Relaxed structures from a DFT study of randomly placed interstitial O atoms in NiSi2 (Fm-3m); 2.9 per 100 lattice sites

They can include metastable forms, forms that only their symmetry keeps from distorting, and reference structures, such as a clean host or a free molecule. Many lattices were held, and may come from another functional. Learned potentials proposed many of the starting structures, and made any amorphous part.

A periodic cell (69 Ni, 6 O and 138 Si atoms), relaxed in PBEsol with the lattice free:
213
Lattice="5.4635 -8.1304 8.1196 -10.9451 -8.2153 -2.7792 8.1316 -8.2001 -10.8536" pbc="T T T"
Si -1.399 -15.076 -12.223
Ni -0.04 -16.402 -10.851
Ni -2.827 -13.734 -10.928
Ni 2.714 -13.71 -10.895
Ni 5.435 -10.877 -10.84
Si -1.448 -17.768 -9.571
Si 4.052 -12.289 -9.555
Si 1.336 -17.731 -9.523
Si -4.111 -15.117 -9.531
Si -1.432 -15.058 -9.535
Si 1.321 -15.023 -9.499
Si 4.065 -15.013 -9.483
Si -1.496 -12.393 -9.48
Si 1.27 -12.346 -9.527
Si 6.76 -12.251 -9.488
Si 6.848 -9.588 -9.477
Si 4.118 -9.503 -9.511
Ni -0.077 -19.074 -8.238
Ni -2.766 -16.432 -8.184
Ni 2.697 -16.372 -8.15
Ni -5.435 -13.804 -8.214
Ni -0.081 -13.722 -8.157
Ni 5.403 -13.629 -8.166
Ni 2.66 -10.948 -8.233
Ni -2.841 -11.022 -8.135
Ni 8.13 -10.945 -8.098
Ni 5.45 -8.183 -8.139
Si 1.3 -20.347 -6.865
Si 1.279 -17.71 -6.858
Si -6.823 -12.45 -6.893
Si 4.033 -9.58 -6.854
Si 4.056 -20.415 -6.783
Si -1.411 -17.726 -6.829
Si 4.073 -17.706 -6.803
Si -4.116 -15.071 -6.812
Si -1.429 -15.058 -6.813
Si 1.317 -15.023 -6.801
Si 4.049 -14.999 -6.798
Si 6.777 -14.965 -6.821
Si -4.155 -12.404 -6.825
Si -1.424 -12.339 -6.81
Si 1.294 -12.307 -6.846
Si 4.028 -12.268 -6.828
Si 6.733 -12.267 -6.803
Si 9.5 -12.241 -6.783
Si -4.148 -9.638 -6.822
Si -1.444 -9.597 -6.834
Si 1.291 -9.615 -6.81
Si 6.794 -9.555 -6.783
Si 4.062 -6.866 -6.782
Ni 2.651 -19.046 -5.535
Ni -2.766 -13.704 -5.45
Ni 2.67 -13.632 -5.467
Ni 8.11 -13.574 -5.463
Ni -5.497 -11.057 -5.491
Ni -0.073 -10.95 -5.48
Ni 5.384 -10.888 -5.457
Ni -2.8 -8.213 -5.489
Ni 2.649 -8.243 -5.515
Ni -0.046 -16.385 -5.448
Ni 5.444 -16.345 -5.444
Ni 5.409 -21.621 -5.28
Si 7.065 -17.407 -4.251
Si -4.363 -7.163 -4.265
Si 1.315 -20.376 -4.164
Si 4.012 -17.746 -4.153
Si 11.949 -14.654 -4.239
Si -6.962 -9.708 -4.22
Si 1.222 -6.908 -4.199
Si -1.393 -6.777 -4.18
Si 1.295 -4.138 -4.235
Si 3.933 -20.397 -4.093
Si -1.42 -17.72 -4.119
Si 1.352 -17.704 -4.125
Si 9.564 -17.647 -4.061
Si -4.114 -15.02 -4.068
Si -1.386 -15.015 -4.084
Si 1.315 -14.992 -4.111
Si 4.068 -14.973 -4.106
Si 6.803 -14.915 -4.094
Si 9.527 -14.775 -4.104
Si -4.074 -12.339 -4.084
Si -1.414 -12.292 -4.109
Si 1.313 -12.274 -4.109
Si 4.027 -12.266 -4.111
Si 6.755 -12.204 -4.087
Si 9.39 -12.101 -4.134
Si -4.191 -9.659 -4.123
Si -1.454 -9.588 -4.131
Si 1.281 -9.573 -4.128
Si 4.029 -9.524 -4.101
Si 6.717 -9.499 -4.097
Si 3.986 -6.874 -4.149
Si 6.792 -20.376 -4.015
Si -6.593 -12.169 -3.845
Ni 2.445 -5.506 -2.972
Ni 0.007 -19.084 -2.779
Ni 2.712 -16.347 -2.783
Ni -8.278 -11.088 -2.783
Ni 2.666 -10.893 -2.763
Ni -10.679 -8.462 -2.798
Ni -5.761 -8.44 -2.775
Ni -0.129 -8.232 -2.812
Ni 5.17 -19.222 -2.688
O 6.448 -17.831 -2.729
Ni -2.768 -16.372 -2.729
Ni 8.381 -16.098 -2.725
O 12.388 -15.318 -2.742
Ni -0.057 -13.625 -2.745
Ni 5.424 -13.6 -2.737
Ni 10.734 -13.251 -2.747
Ni -2.789 -10.939 -2.749
Ni 8.073 -10.783 -2.72
Ni 5.369 -8.127 -2.717
O -3.815 -6.656 -2.74
Ni -2.531 -5.252 -2.738
Ni -5.285 -13.624 -2.555
O 3.773 -5.439 -1.621
Si 1.202 -6.83 -1.476
Si 1.265 -4.102 -1.451
Si 1.394 -1.494 -1.465
Si 1.321 -20.492 -1.419
Si -1.321 -17.747 -1.442
Si 1.382 -17.742 -1.436
Si -1.376 -15.007 -1.377
Si 1.35 -14.984 -1.442
Si 4.048 -14.979 -1.41
Si 6.805 -14.917 -1.39
Si 9.577 -14.803 -1.37
Si -1.373 -12.248 -1.371
Si 1.311 -12.249 -1.409
Si 4.035 -12.249 -1.398
Si 6.767 -12.221 -1.393
Si -6.952 -9.707 -1.353
Si -4.172 -9.622 -1.39
Si -1.428 -9.566 -1.413
Si 1.281 -9.515 -1.432
Si 3.997 -9.543 -1.409
Si 6.746 -9.455 -1.386
Si -1.348 -6.779 -1.36
Si 3.975 -17.754 -1.339
Si -4.03 -14.985 -1.282
Si -6.824 -12.31 -1.344
Si -4.007 -12.297 -1.274
Si 9.43 -12.096 -1.331
Si -9.509 -9.665 -1.348
Si -6.901 -6.819 -1.335
Si -4.037 -4.053 -1.339
Si -1.325 -4.014 -1.347
Si 7.067 -17.402 -1.22
Si 11.987 -14.685 -1.22
Si -4.39 -7.149 -1.225
Si 4.318 -6.95 -1.109
Ni 0.05 -16.397 -0.132
Ni 5.401 -16.359 -0.058
Ni 2.66 -13.604 -0.064
Ni 5.396 -10.856 -0.055
Ni 2.607 -8.093 -0.136
Ni 8.173 -13.601 -0.036
Ni -5.459 -10.962 0.014
Ni -0.014 -10.883 -0.038
Ni -2.746 -8.187 -0.043
Ni -0.026 -5.419 0.022
Ni -2.631 -13.61 0.054
Si 7.083 -9.827 1.113
Si -1.291 -17.859 1.158
Si -4.185 -15.04 1.249
Si 1.323 -14.974 1.248
Si 3.98 -9.425 1.243
Si -1.271 -15.056 1.251
Si 4.031 -14.98 1.265
Si 6.782 -14.987 1.26
Si 9.676 -12.381 1.284
Si -6.841 -12.284 1.339
Si 6.82 -12.285 1.27
Si 1.338 -12.237 1.334
Si 4.029 -12.217 1.271
Si -4.097 -9.562 1.341
Si -1.367 -9.529 1.316
Si 1.336 -9.48 1.271
Si -1.392 -6.805 1.316
Si 1.35 -6.764 1.34
Si 3.987 -6.728 1.31
Si -4.057 -12.304 1.378
Si -1.324 -12.254 1.382
Si 1.322 -4.118 1.381
Ni -2.723 -16.59 2.325
Ni 5.419 -13.606 2.535
Ni 8.408 -11.098 2.575
Ni 2.7 -10.804 2.619
O 6.386 -9.409 2.594
Ni -5.45 -13.635 2.726
Ni 0.032 -13.627 2.743
Ni -2.715 -10.886 2.699
Ni 0.004 -8.149 2.676
Ni 5.188 -7.958 2.655
Ni 2.71 -5.398 2.745
O -2.695 -15.173 3.591
Si 4.105 -12.197 3.895
Si 1.406 -12.166 4.022
Si -1.362 -9.505 4.009
Si 1.33 -6.771 4.047
Si -1.346 -12.188 4.101
Si 7.047 -9.86 4.08
Si 1.384 -9.488 4.052
Si 3.998 -9.437 4.055
Si 4.068 -6.725 4.094
Si -4.222 -14.812 4.243
Si -1.242 -14.721 4.306
Ni 5.405 -10.875 5.262
Ni 0.014 -10.823 5.44
Ni 2.706 -8.081 5.452
Si 4.16 -9.522 6.701

A periodic cell (69 Ni, 6 O and 138 Si atoms), relaxed in PBEsol with the lattice free:
213
Lattice="8.1298 8.1697 -5.4719 -10.8534 8.1964 -2.7159 -0.0385 8.148 13.589" pbc="T T T"
Si -4.054 15.061 -6.795
Si -1.349 15.069 -6.788
Ni -0.047 10.896 -5.473
Ni -2.693 13.658 -5.509
Si -4.039 12.246 -4.194
Si 4.053 6.819 -4.11
Si -4.104 9.505 -4.073
Si -1.362 9.495 -4.07
Si 4.055 9.544 -4.097
Si 1.307 9.554 -4.081
Si -6.745 12.25 -4.14
Si -1.376 12.271 -4.14
Si 1.335 12.251 -4.12
Si 4.043 12.274 -4.134
Si -4.05 14.988 -4.129
Si -1.349 14.966 -4.094
Si 1.359 14.959 -4.091
Si 6.786 9.671 -4.005
Ni -5.37 13.585 -2.865
Ni 5.427 8.168 -2.756
Ni -8.094 10.948 -2.762
Ni -2.726 10.929 -2.773
Ni 2.7 10.922 -2.767
Ni -0.003 13.601 -2.769
Ni 2.726 5.449 -2.709
Ni -5.467 8.177 -2.707
Ni -0.008 8.175 -2.708
Ni -2.707 16.313 -2.744
Si -3.822 17.919 -1.596
Si 6.923 9.493 -1.508
Si 4.072 9.553 -1.471
Si -1.39 4.085 -1.362
Si -4.101 6.811 -1.376
Si -1.4 6.824 -1.393
Si 1.333 6.822 -1.394
Si 4.073 6.816 -1.409
Si -6.798 9.546 -1.373
Si -4.087 9.56 -1.432
Si -1.387 9.552 -1.421
Si 1.336 9.571 -1.405
Si 1.332 12.239 -1.396
Si 4.094 12.241 -1.446
Si -6.754 12.333 -1.439
Si -4.07 12.274 -1.426
Si -1.365 12.255 -1.421
Si -4.099 14.925 -1.439
Si 1.341 14.929 -1.373
Si -1.338 14.958 -1.395
Si -4.078 4.082 -1.323
Si 1.357 4.115 -1.35
Si -6.788 6.834 -1.344
Si -9.382 9.685 -1.264
Si -1.339 17.599 -1.289
Ni 5.664 10.883 -0.262
Ni -0.072 5.474 -0.07
Ni -2.755 8.202 -0.066
Ni 2.654 8.219 -0.085
Ni -5.433 10.904 -0.071
Ni -0.046 10.895 -0.061
Ni -2.678 13.612 -0.078
Ni -5.659 16.12 -0.103
Ni -2.481 19.249 -0.058
Ni -2.712 2.737 0.04
Ni -5.445 5.461 -0.006
Ni -8.117 8.182 0.048
Ni 2.68 13.559 -0.013
O -4.36 17.495 -0.035
Ni -0.004 16.236 0.058
Ni 0.037 0.258 0.234
Si 4.32 9.317 0.982
Si 4.296 12.338 1.043
Si 4.054 6.731 1.132
Si 1.219 6.916 1.25
O -7.967 12.665 1.182
Si -7.218 15.354 1.185
Si 1.353 4.164 1.267
Si -4.07 6.81 1.338
Si -1.425 6.827 1.299
Si -4.081 9.528 1.332
Si -1.389 9.546 1.294
Si -3.985 12.229 1.251
Si -1.367 12.251 1.32
Si 6.863 12.27 1.29
Si -4.119 14.891 1.325
Si 4.005 14.972 1.332
Si -1.327 17.7 1.315
Si -1.181 20.475 1.291
Si -1.315 4.109 1.363
Si -9.448 9.531 1.41
Si -6.741 9.454 1.392
Si 1.257 9.518 1.36
Si 1.238 12.284 1.378
Si 1.321 14.901 1.397
Si -1.465 14.987 1.37
Si 1.385 17.613 1.368
Si -3.852 18.013 1.477
O 3.822 10.816 1.629
Si -6.54 11.874 1.647
Si -9.515 12.11 1.643
Ni -2.734 21.671 2.36
Ni 2.614 5.694 2.451
Ni 5.332 13.553 2.618
O -6.654 14.581 2.585
Ni -2.717 5.45 2.685
Ni -5.394 8.135 2.749
Ni -0.159 8.186 2.687
Ni -2.71 10.877 2.677
Ni -0.146 13.651 2.74
Ni 2.692 16.264 2.748
Ni -2.8 16.407 2.679
Ni 0.056 18.983 2.662
Ni 0.157 2.847 2.754
Ni -5.201 13.339 2.77
Ni -8.073 10.656 2.942
Ni 2.381 10.922 2.892
Si -4.207 20.513 3.836
Si -1.293 20.485 3.849
O -2.737 22.883 3.826
Si 6.706 12.23 3.924
Si -1.262 4.183 3.994
Si 1.203 6.906 4.019
Si 6.678 14.944 3.988
Si -6.899 17.757 4.028
Si -4.149 17.792 3.995
Si -1.403 17.766 3.993
Si -4.069 6.771 4.099
Si -1.396 6.804 4.087
Si -4.044 9.501 4.087
Si -1.438 9.548 4.093
Si 1.109 9.569 4.113
Si 3.814 9.552 4.137
Si -9.335 12.336 4.082
Si -1.447 12.283 4.087
Si 1.191 12.331 4.143
Si 3.908 12.307 4.072
Si -4.074 14.949 4.086
Si 4.034 14.915 4.08
Si -1.471 15.026 4.081
Si 1.259 14.979 4.088
Si -7.009 15.22 4.127
Si 1.341 17.654 4.079
Si -6.716 9.401 4.222
Si -6.675 12.144 4.183
Si -3.991 12.155 4.185
Ni -2.758 19.345 5.133
Ni 5.296 10.853 5.326
Ni -7.977 13.654 5.401
Ni 5.379 16.301 5.448
Ni -5.456 16.374 5.359
Ni -0.096 16.353 5.439
Ni 2.666 19.041 5.444
Ni -0.036 21.819 5.358
Ni 0.05 5.482 5.452
Ni -2.717 8.136 5.476
Ni 2.365 8.345 5.535
Ni -5.349 10.797 5.526
Ni -0.171 10.971 5.48
Ni -2.733 13.634 5.497
Ni 2.604 13.658 5.481
Si -4.269 18.003 6.45
Si -1.255 18.009 6.474
Si 4.002 12.252 6.74
Si -9.458 14.982 6.713
Si -4.097 20.503 6.69
Si -1.403 20.498 6.694
Si -1.369 6.803 6.828
Si -1.426 9.546 6.84
Si -6.745 12.195 6.793
Si -4.075 12.255 6.846
Si 1.29 12.252 6.819
Si -4.156 14.943 6.822
Si -6.756 15.007 6.822
Si 1.258 14.995 6.829
Si 3.947 14.996 6.801
Si -6.861 17.689 6.763
Si 1.323 17.685 6.8
Si 4.014 17.688 6.804
Si 1.286 20.429 6.754
Si 1.308 6.83 6.877
Si -4.06 9.461 6.88
Si 1.163 9.657 6.87
Si -1.429 12.297 6.869
Si -1.362 14.936 6.879
Si 6.589 15.231 7.032
O -2.766 17.447 6.977
Ni 5.374 13.624 8.075
Ni -5.443 19.031 8.072
Ni -0.071 8.198 8.199
Ni -2.753 10.887 8.216
Ni 2.674 10.899 8.155
Ni -5.497 13.555 8.165
Ni -0.003 13.562 8.22
Ni -8.176 16.339 8.155
Ni 2.626 16.351 8.182
Ni -2.785 16.119 8.349
Si 1.31 9.531 9.54
Si -6.811 12.215 9.533
Si -4.136 12.223 9.54
Si 1.337 12.226 9.545
Si 4.039 12.261 9.485
Si -6.782 14.965 9.489
Si 1.316 14.964 9.542
Si -6.795 17.715 9.486
Si -4.106 9.501 9.563
Si -1.404 9.52 9.574
Si -1.391 12.225 9.558
Si -4.173 14.896 9.567
Si -1.368 14.905 9.568
Si -9.35 15.276 9.785
Ni -0.029 10.883 10.909
Ni -2.787 13.565 10.889
Si -1.378 9.565 12.29
Si 1.338 9.571 12.263

A periodic cell (69 Ni, 6 O and 138 Si atoms), relaxed in PBEsol with the lattice free:
213
Lattice="-2.7224 -13.5524 0.0435 -10.9242 2.7435 -8.2294 5.4137 -2.6608 -13.6238" pbc="T T T"
Ni -8.177 -13.417 -21.768
Si -6.864 -9.461 -20.541
Si -6.892 -12.085 -20.411
Si -6.818 -4.007 -20.354
Si -4.183 -1.257 -20.432
Si -6.744 -6.479 -20.185
Ni -8.245 -10.748 -19.098
Ni -5.556 -8.08 -19.101
Ni -5.488 -2.622 -19.052
Ni -5.746 -13.442 -18.833
Si -1.537 -3.966 -17.852
Si -6.899 -9.428 -17.758
Si -1.532 -6.776 -17.846
Si -9.573 -12.074 -17.676
Si -4.182 -12.104 -17.672
Si -4.186 -9.435 -17.718
Si -6.938 -6.722 -17.704
Si -4.165 -6.742 -17.734
Si -4.151 -4.024 -17.728
Si -1.481 -1.267 -17.701
Si -6.877 -1.241 -17.697
Si -7.006 -12.079 -17.585
Si -6.807 -3.9 -17.592
Si -4.254 -1.281 -17.603
Ni -0.288 -5.369 -16.614
Ni -8.431 -8.128 -16.549
Ni -2.806 -13.47 -16.381
Ni -0.156 -10.846 -16.4
Ni -2.785 -8.111 -16.382
Ni -2.806 -2.645 -16.366
Ni -5.518 -10.767 -16.299
Ni -5.492 -5.4 -16.342
Ni -8.247 -2.565 -16.291
Ni -5.599 0.084 -16.26
Si 1.051 -6.886 -15.258
Si 1.074 -3.844 -15.311
Si -7.128 -9.594 -15.238
Si -7.09 -6.565 -15.231
Si -1.384 -14.801 -15.064
Si 1.246 -12.242 -15.078
Si -1.458 -6.709 -15.068
Si -1.428 -3.981 -15.069
Si -1.403 -12.196 -15.007
Si -4.132 -12.131 -14.978
Si 1.247 -9.573 -15.025
Si -1.423 -9.455 -15.009
Si -9.626 -9.438 -15.011
Si -4.077 -6.702 -14.953
Si -6.838 -3.952 -14.993
Si -4.131 -4.028 -15.002
Si -4.156 -1.295 -14.991
Si -1.417 -1.269 -15.049
Si -6.857 -12.174 -14.933
Si -9.649 -12.103 -14.922
Si -4.071 -9.471 -14.94
Si -9.553 -6.759 -14.949
Si -6.907 -1.264 -14.914
O 1.603 -5.357 -14.769
O -6.591 -8.086 -14.687
Ni 2.676 -11.05 -13.854
Ni 0.014 -2.582 -13.759
Ni -0.035 -13.585 -13.66
Ni -2.706 -5.309 -13.66
Ni -5.468 -13.501 -13.615
Ni -2.702 -10.856 -13.642
Ni -8.193 -10.767 -13.597
Ni -0.024 -8.068 -13.639
Ni -8.085 -5.367 -13.606
Ni -5.477 -2.67 -13.644
Ni -8.27 0.082 -13.573
Ni -5.202 -8.084 -13.392
Ni 2.896 -5.364 -13.367
O 2.651 -9.666 -12.533
Si -1.397 -3.872 -12.405
Si -1.364 -14.858 -12.253
Si -4.067 -12.172 -12.278
Si -1.371 -12.199 -12.311
Si 1.301 -12.207 -12.319
Si -6.821 -12.149 -12.252
Si -1.422 -9.431 -12.307
Si -9.506 -6.729 -12.322
Si -1.346 -6.638 -12.326
Si -9.526 -4.019 -12.315
Si -4.087 -3.997 -12.276
Si 1.424 -3.84 -12.318
Si -6.879 -1.339 -12.287
Si -4.112 -1.308 -12.308
Si -1.373 -1.293 -12.32
Si 1.338 -14.828 -12.232
Si -9.541 -12.149 -12.223
Si -6.737 -9.471 -12.227
Si -3.995 -9.503 -12.202
Si -9.567 -9.432 -12.241
Si -6.714 -6.68 -12.215
Si 1.375 -6.652 -12.188
Si -4.002 -6.638 -12.209
Si -6.77 -4.035 -12.227
Si 4.121 -3.932 -12.179
Si -9.556 -1.365 -12.204
Si 1.141 -9.133 -11.973
Ni -0.03 -5.091 -11.117
Ni -0.075 -10.801 -10.998
Ni -8.15 -8.05 -10.973
Ni -10.885 -5.401 -11.009
Ni -5.485 -0.001 -10.992
Ni -2.718 -13.513 -10.9
Ni -5.387 -10.86 -10.888
Ni -10.971 -10.828 -10.902
Ni -2.657 -8.028 -10.88
Ni -8.172 -2.731 -10.89
Ni -2.747 -2.627 -10.933
Ni -5.389 -5.324 -10.836
Ni 2.754 -2.576 -10.846
Ni 2.675 -7.896 -10.577
Si -1.522 -6.407 -9.798
Si -12.212 -6.842 -9.656
Si 1.46 -6.312 -9.679
Si -6.761 -12.259 -9.604
Si 1.225 -12.163 -9.634
Si -1.393 -12.114 -9.555
Si -12.281 -9.456 -9.568
Si -9.484 -9.447 -9.624
Si -6.742 -9.398 -9.643
Si -4.063 -9.414 -9.575
Si -9.532 -6.759 -9.596
Si -6.794 -6.731 -9.575
Si -9.555 -4.094 -9.569
Si -1.393 -3.941 -9.564
Si 1.352 -3.902 -9.568
Si -6.826 -1.32 -9.558
Si -4.139 -1.326 -9.587
Si -1.349 -1.316 -9.585
Si -6.816 1.359 -9.627
Si -4.098 -12.201 -9.528
Si -1.386 -9.434 -9.507
Si 1.227 -9.432 -9.483
Si -4.078 -6.715 -9.516
Si -6.812 -4.03 -9.524
Si -4.066 -3.981 -9.506
Si -9.534 -1.412 -9.485
Si 1.33 -1.27 -9.54
Si -9.553 1.339 -9.519
O -0.043 -6.814 -9.094
Ni -7.96 -10.81 -8.435
Ni -2.782 -10.768 -8.219
Ni -10.849 -8.146 -8.231
Ni -5.407 -8.069 -8.216
Ni -8.167 -5.429 -8.212
Ni -10.923 -2.811 -8.165
Ni -5.467 -2.668 -8.164
Ni -0.008 -2.674 -8.185
Ni -2.726 -0.055 -8.232
Ni -8.166 0.026 -8.155
Ni -0.042 -13.492 -8.147
Ni -2.709 -5.371 -8.147
Ni -0.059 -8.284 -7.884
O -9.303 -10.825 -7.09
Si -6.8 -12.199 -6.894
Si -4.177 -12.099 -6.92
Si -1.366 -12.056 -6.882
Si -6.793 -9.427 -6.897
Si -6.823 -6.783 -6.853
Si -9.563 -6.723 -6.86
Si -9.546 -4.118 -6.851
Si -1.377 -1.334 -6.875
Si 1.332 -1.305 -6.852
Si -4.133 -9.447 -6.813
Si -4.068 -6.75 -6.806
Si -6.837 -4.063 -6.846
Si -4.098 -4.036 -6.817
Si -1.34 -4.04 -6.787
Si -6.842 -1.37 -6.833
Si -9.594 -1.337 -6.847
Si -4.1 -1.324 -6.836
Si -1.468 -9.508 -6.708
Si -1.439 -6.786 -6.695
Si 1.389 -6.784 -6.696
Si 1.301 -4 -6.738
Si -9.834 -9.309 -6.571
Si -7.11 1.231 -6.552
Ni -2.761 -13.326 -5.676
Ni -5.496 -10.815 -5.473
Ni -8.236 -8.111 -5.516
Ni -5.47 -5.433 -5.488
Ni -8.277 -2.722 -5.542
Ni -5.477 0.069 -5.505
Ni 0.009 -10.842 -5.388
Ni -2.812 -8.133 -5.358
Ni -0.021 -5.408 -5.393
Ni -2.724 -2.701 -5.434
Si -1.546 -1.081 -4.382
Si 1.47 -1.064 -4.327
Si -6.896 -9.481 -4.159
Si -4.187 -1.351 -4.177
Si -6.832 -12.161 -4.097
Si -4.113 -12.15 -4.146
Si -1.374 -12.169 -4.11
Si -4.142 -9.504 -4.075
Si -1.379 -9.484 -4.071
Si -6.857 -6.791 -4.14
Si -4.18 -6.798 -4.054
Si -1.396 -6.758 -4.052
Si -4.135 -4.074 -4.142
Si -1.435 -4.114 -3.992
O -0.045 -1.61 -3.813
Ni -2.74 -10.891 -2.762
Ni -2.712 -0.023 -2.76
Ni -2.816 -5.479 -2.684
Ni -0.033 -2.955 -2.467
Si -4.045 -12.256 -1.357
Si -1.351 -6.865 -1.4
Si -1.31 -1.369 -1.251
Si -1.402 -4.215 -1.219
